Relaxed structures from a DFT study of the Σ5 (210)[001] symmetric tilt grain boundary in diamond-cubic Ge

They can include metastable forms and reference structures, such as a clean host or a free molecule. Learned potentials proposed many of the starting structures, and made any amorphous part.

One form of the boundary (Ge48), relaxed in r2SCAN:
{"group": "C222_1", "cell": {"a": 5.677, "b": 12.693, "c": 30.539}, "sites": [["Ge", "4a", 0.0711, 0.5, 0.5], ["Ge", "4b", 0, 0.2635, 0.25], ["Ge", "8c", 0.0682, 0.2971, 0.6616], ["Ge", "8c", 0.07, 0.0979, 0.4151], ["Ge", "8c", 0.0756, 0.1984, 0.5397], ["Ge", "8c", 0.0786, 0.4009, 0.3748], ["Ge", "8c", 0.0891, 0.0049, 0.712], ["Ge", "8c", 0.1671, 0.3498, 0.776], ["Ge", "8c", 0.1737, 0.0492, 0.1492], ["Ge", "8c", 0.1764, 0.4505, 0.063], ["Ge", "8c", 0.1773, 0.3471, 0.1861], ["Ge", "8c", 0.178, 0.1481, 0.0221], ["Ge", "8c", 0.181, 0.2489, 0.8994]]}

The cleaved cell (Ge48), relaxed in r2SCAN with forces of up to 0.11 eV/Å left:
48
Lattice="5.6767 0 0 -2.8383 6.3467 0 0 0 43.5387" pbc="T T F"
Ge 0.038 4.044 6.726
Ge 1.498 5.923 7.607
Ge -2.057 4.818 8.144
Ge 1.674 3.239 8.607
Ge 3.248 1.204 9.241
Ge -1.005 5.74 10.138
Ge 0.463 3.827 10.681
Ge 4.629 1.943 11.215
Ge 0.347 0.043 11.966
Ge 1.808 4.451 12.611
Ge 3.244 2.556 13.184
Ge 1.79 0.68 13.868
Ge 0.376 5.105 14.476
Ge -1.044 3.192 15.122
Ge 0.392 1.321 15.793
Ge 1.806 5.734 16.366
Ge 3.23 3.838 17.045
Ge 1.786 1.963 17.727
Ge 3.206 0.028 18.226
Ge -1.01 4.469 18.963
Ge 0.407 2.591 19.699
Ge 4.615 0.64 20.094
Ge 3.228 5.158 20.836
Ge 1.894 3.28 21.631
Ge 3.284 1.315 21.997
Ge -1.442 6.218 22.79
Ge -0.494 1.31 23.586
Ge 0.894 3.277 23.958
Ge -0.439 5.156 24.744
Ge 3.851 0.637 25.49
Ge 2.384 2.582 25.885
Ge -1.883 4.468 26.613
Ge 5.263 0.024 27.356
Ge 1.004 1.96 27.863
Ge -0.435 3.836 28.517
Ge 0.972 5.733 29.212
Ge 2.405 1.316 29.798
Ge 3.836 3.202 30.44
Ge 2.417 5.102 31.085
Ge 0.973 0.679 31.714
Ge -0.441 2.584 32.377
Ge 1.027 4.461 32.992
Ge -0.453 6.343 33.624
Ge 3.803 1.893 34.317
Ge 2.339 3.85 34.984
Ge -1.593 5.538 35.678
Ge 0.074 1.521 35.839
Ge 0.532 3.756 36.813

The cleaved cell (Ge48), relaxed in r2SCAN with forces of up to 0.10 eV/Å left:
48
Lattice="5.6767 0 0 -2.8383 6.3467 0 0 0 43.5387" pbc="T T F"
Ge 2.799 1.836 6.931
Ge -0.497 5.95 7.908
Ge 0.661 3.609 8.044
Ge 4.598 1.928 8.777
Ge -2.447 6.32 9.437
Ge 1.807 4.412 10.09
Ge 3.283 2.545 10.772
Ge 1.822 0.662 11.384
Ge 0.402 5.086 11.993
Ge -1.001 3.19 12.685
Ge 0.41 1.29 13.32
Ge 1.834 5.709 13.888
Ge 3.253 3.819 14.591
Ge 1.821 1.937 15.245
Ge 0.391 6.345 15.752
Ge -0.982 4.448 16.499
Ge 0.431 2.56 17.219
Ge 4.645 0.613 17.616
Ge 3.253 5.132 18.367
Ge 1.919 3.255 19.149
Ge 3.309 1.289 19.519
Ge -1.42 6.197 20.316
Ge -0.471 1.289 21.11
Ge 0.917 3.256 21.475
Ge -0.415 5.133 22.265
Ge 3.871 0.615 23.014
Ge 2.407 2.562 23.401
Ge -1.859 4.446 24.134
Ge 2.448 6.346 24.88
Ge 1.023 1.939 25.374
Ge -0.415 3.812 26.039
Ge 0.997 5.706 26.739
Ge 2.427 1.295 27.303
Ge 3.856 3.176 27.961
Ge 2.436 5.066 28.623
Ge 1.001 0.654 29.215
Ge -0.425 2.545 29.89
Ge 1.019 4.425 30.517
Ge 2.455 0.003 31.093
Ge 3.828 1.916 31.817
Ge 2.377 3.808 32.469
Ge -1.804 5.707 32.978
Ge -0.414 1.199 33.701
Ge 0.994 3.137 34.44
Ge -0.508 5.097 34.992
Ge 4.032 0.439 35.708
Ge 2.946 4.774 36.156
Ge 2.265 2.412 36.608
